Relaxed structures from a DFT study of the aqueous cleavage of the In-N bond of In(OH)F(H2O)-NHIn(OH)2(H2O) (a cluster model of InN) by OH⁻; 3 further explicit waters, hydrolysis

They can include metastable forms and fragments. Learned potentials proposed many of the starting structures.

The reactants' complex (1 F, 15 H, 2 In, 1 N and 9 O atoms, charge -1, singlet), relaxed in B3LYP-D4 in a continuum of water:
28
pbc="F F F"
O -0.867 -3.857 -0.666
In -0.448 -1.935 -0.056
O 1.269 -1.961 1.127
O -2.045 -0.986 0.917
N -0.047 -0.397 -1.515
In 0.163 1.655 -0.78
O -0.695 1.246 1.336
O -1.617 2.733 -0.962
F 0.939 2.484 -2.56
O 3.168 -0.634 -0.406
O -3.435 0.653 -0.842
O 2.005 1.823 0.207
O 1.627 0.376 2.487
H -1.763 -3.883 -1.036
H 1.426 -2.829 1.529
H -1.301 0.448 1.289
H 2.559 -1.202 0.121
H 1.538 -0.521 2.072
H 0.061 0.95 1.904
H -2.813 1.421 -0.902
H -1.633 3.149 -1.837
H -0.795 -0.404 -2.215
H -2.431 -1.509 1.635
H -3.002 0.036 -0.209
H 2.529 2.562 -0.135
H 2.822 0.275 -0.239
H 0.811 -0.634 -2.023
H 1.974 0.941 1.756

The products' complex (1 F, 15 H, 2 In, 1 N and 9 O atoms, charge -1, singlet), relaxed in B3LYP-D4 in a continuum of water:
28
pbc="F F F"
O 2.984 2.463 1.243
In 1.494 1.145 0.712
O 1.316 1.162 -1.338
O -0.284 1.433 1.757
N 1.98 -0.929 1.311
In -1.363 -1.38 -0.569
O 0.019 -1.213 -2.113
O -0.494 -2.346 1.054
F -2.908 -2.532 -1.269
O -0.875 -0.77 3.279
O -2.149 0.445 -0.054
O -1.154 2.239 -1.873
O -1.245 0.35 -3.977
H 2.959 2.61 2.201
H 0.978 0.285 -1.633
H -0.386 2.354 2.04
H -0.788 -1.432 2.553
H 2.301 -0.972 2.283
H 0.474 -2.055 -2.265
H -0.56 -3.31 0.978
H 2.722 -1.327 0.728
H -0.677 0.082 2.822
H 1.14 -1.539 1.226
H -1.568 0.82 0.65
H -0.209 1.984 -1.712
H -1.631 1.632 -1.249
H -0.777 -0.317 -3.419
H -1.3 1.118 -3.366
